Relaxed structures: Fm-3m Al(110) on Fdd2 Sr3As4(010)

8 cells of Al(110) on 2 of Sr3As4(010), with [001] along [101]; the film is strained by +2.0% and −2.5% in the plane and +0.5% along its normal. The learned potential PET-MAD placed the film on the substrate, for up to three pairs of terminations. DFT then relaxed up to 6 Å on each side of the interface, with the rest of the substrate held and the rest of the film rigid, and the same atoms of each slab alone.

The interface (Al72As40Sr30), relaxed in r2SCAN+rVV10:
142
Lattice="2.9918 7.4358 0 -8.9755 7.4358 0 0 0 48" pbc="T T F"
As -1.534 4.974 6.871
As -4.526 12.409 6.871
Sr -4.499 3.936 6.968
Sr 1.485 3.936 6.968
As -6.03 8.73 8.089
As -0.046 8.73 8.089
As -6.018 6.245 8.359
As -0.034 6.245 8.359
Sr -2.989 7.372 8.436
Sr -5.981 14.808 8.436
As -7.562 9.878 9.703
As -1.579 9.878 9.703
Sr -1.609 3.7 9.779
Sr -4.6 11.135 9.779
Sr -6.155 7.476 11.287
Sr -0.172 7.476 11.287
As -3.116 6.129 11.356
As -6.107 13.565 11.356
As -1.482 2.44 12.724
As -4.474 9.876 12.724
Sr -4.48 3.718 12.766
As -1.482 4.996 12.808
Sr -7.472 11.154 12.766
As -4.474 12.432 12.808
Sr -3.142 7.404 14.249
Sr 2.841 7.404 14.249
As -6.093 8.713 14.192
As -0.109 8.713 14.192
Sr -1.646 3.686 15.756
As -4.597 4.995 15.812
As 1.387 4.995 15.812
Sr -4.638 11.122 15.756
As 0.014 1.278 17.197
Sr -5.976 7.436 17.239
Sr 0.008 7.436 17.239
As -2.978 8.714 17.197
As -2.978 6.158 17.281
As -5.969 13.593 17.281
As -1.605 2.441 18.665
Sr 1.345 3.75 18.722
As -4.597 9.877 18.665
Sr -1.646 11.186 18.722
Sr -3.142 7.468 20.229
Sr 2.841 7.468 20.229
As -6.093 6.159 20.285
As -0.109 6.159 20.285
Sr -1.488 3.718 21.712
As -7.465 9.876 21.669
As -1.482 9.876 21.669
Sr -4.48 11.154 21.712
As -4.474 4.996 21.754
As 1.51 4.996 21.754
As -0.099 1.285 23.149
Sr -0.124 7.441 23.148
As -3.104 8.722 23.131
Sr -6.148 7.376 23.191
Sr 1.42 3.727 24.627
As -1.602 5.091 24.625
Sr -1.64 11.123 24.686
As -4.544 12.392 24.805
As -5.925 8.631 26.048
As 0.03 8.657 26.057
As 0.009 6.179 26.219
Sr -2.97 7.457 26.196
Sr -5.961 14.777 26.292
As -5.969 6.135 26.352
Sr -1.466 3.63 27.262
As -7.547 9.848 27.468
Sr -4.598 11.02 27.634
As -1.446 9.834 27.727
Al -1.732 8.025 29.678
Al -3.416 3.909 29.887
Al 0.812 6.903 29.858
Al -7.083 9.586 29.866
Al -5.554 13.412 29.891
Al -5.88 5.077 29.987
Al -4.433 8.62 29.989
Al -0.734 3.09 30.219
Al -1.258 5.538 31.149
Al 1.363 4.539 31.208
Al -3.802 6.35 31.226
Al -5.023 11.024 31.19
Al -0.124 0.78 31.328
Al -6.485 7.334 31.283
Al -2.427 10.101 31.311
Al 0.205 9.131 31.35
Al 0.79 6.817 32.741
Al -1.825 7.748 32.743
Al -5.553 13.323 32.727
Al -3.293 4.072 32.756
Al -5.916 4.995 32.763
Al -4.435 8.69 32.759
Al -7.044 9.653 32.76
Al -0.696 3.165 32.853
Al -0.125 0.783 34.197
Al 1.383 4.533 34.193
Al -1.24 5.466 34.205
Al -3.877 6.376 34.197
Al -6.485 7.301 34.194
Al 0.237 9.15 34.208
Al -2.355 10.093 34.188
Al -4.973 11.025 34.19
Al -0.678 3.121 35.651
Al -3.296 4.051 35.651
Al -5.914 4.98 35.651
Al 0.818 6.839 35.651
Al -1.8 7.769 35.651
Al -4.418 8.698 35.651
Al -7.036 9.628 35.651
Al -5.54 13.345 35.651
Al -0.114 0.797 37.095
Al 1.382 4.514 37.095
Al -1.236 5.444 37.095
Al -3.854 6.373 37.095
Al -6.472 7.303 37.095
Al 0.26 9.162 37.095
Al -2.358 10.091 37.095
Al -4.976 11.021 37.095
Al -0.674 3.121 38.468
Al -3.291 4.051 38.468
Al -5.909 4.98 38.468
Al 0.822 6.839 38.468
Al -1.796 7.769 38.468
Al -4.413 8.698 38.468
Al -7.031 9.627 38.468
Al -5.535 13.345 38.468
Al -0.112 0.797 39.944
Al 1.384 4.515 39.944
Al -1.234 5.444 39.944
Al -3.852 6.374 39.944
Al -6.47 7.303 39.944
Al 0.262 9.162 39.944
Al -2.356 10.092 39.944
Al -4.974 11.021 39.944
Al -0.673 3.124 41.269
Al -3.291 4.053 41.269
Al -5.909 4.983 41.269
Al 0.823 6.841 41.269
Al -1.795 7.771 41.269
Al -4.413 8.7 41.269
Al -7.031 9.63 41.269
Al -5.535 13.348 41.269

The strained slab of Fm-3m Al(110) alone (Al72), relaxed in r2SCAN+rVV10:
72
Lattice="2.9918 7.4358 0 -8.9755 7.4358 0 0 0 25.6" pbc="T T F"
Al -0.685 3.134 7.103
Al -3.303 4.064 7.103
Al -5.921 4.993 7.103
Al 0.811 6.852 7.103
Al -1.807 7.781 7.103
Al -4.425 8.711 7.103
Al -7.043 9.64 7.103
Al -5.547 13.358 7.103
Al -0.124 0.81 8.419
Al 1.371 4.528 8.419
Al -1.246 5.458 8.419
Al -3.864 6.387 8.419
Al -6.482 7.317 8.419
Al 0.25 9.175 8.419
Al -2.368 10.105 8.419
Al -4.986 11.034 8.419
Al -0.686 3.134 9.909
Al -3.304 4.063 9.909
Al -5.922 4.993 9.909
Al 0.81 6.852 9.909
Al -1.808 7.781 9.909
Al -4.426 8.711 9.909
Al -7.044 9.64 9.909
Al -5.548 13.358 9.909
Al -0.126 0.81 11.334
Al 1.37 4.528 11.334
Al -1.248 5.457 11.334
Al -3.866 6.387 11.334
Al -6.483 7.316 11.334
Al 0.248 9.175 11.334
Al -2.37 10.105 11.334
Al -4.987 11.034 11.334
Al -0.688 3.134 12.791
Al -3.306 4.063 12.791
Al -5.924 4.993 12.791
Al 0.808 6.852 12.791
Al -1.81 7.781 12.791
Al -4.428 8.711 12.791
Al -7.046 9.64 12.791
Al -5.55 13.358 12.791
Al -0.124 0.809 14.235
Al 1.372 4.527 14.235
Al -1.246 5.457 14.235
Al -3.864 6.386 14.235
Al -6.482 7.316 14.235
Al 0.25 9.175 14.235
Al -2.368 10.104 14.235
Al -4.986 11.033 14.235
Al -0.684 3.134 15.608
Al -3.301 4.063 15.608
Al -5.919 4.993 15.608
Al 0.812 6.852 15.608
Al -1.806 7.781 15.608
Al -4.423 8.711 15.608
Al -7.041 9.64 15.608
Al -5.545 13.358 15.608
Al -0.122 0.81 17.085
Al 1.374 4.527 17.085
Al -1.244 5.457 17.085
Al -3.862 6.386 17.085
Al -6.48 7.316 17.085
Al 0.252 9.175 17.085
Al -2.366 10.104 17.085
Al -4.984 11.034 17.085
Al -0.683 3.136 18.409
Al -3.301 4.066 18.409
Al -5.919 4.995 18.409
Al 0.813 6.854 18.409
Al -1.805 7.784 18.409
Al -4.423 8.713 18.409
Al -7.041 9.643 18.409
Al -5.545 13.36 18.409
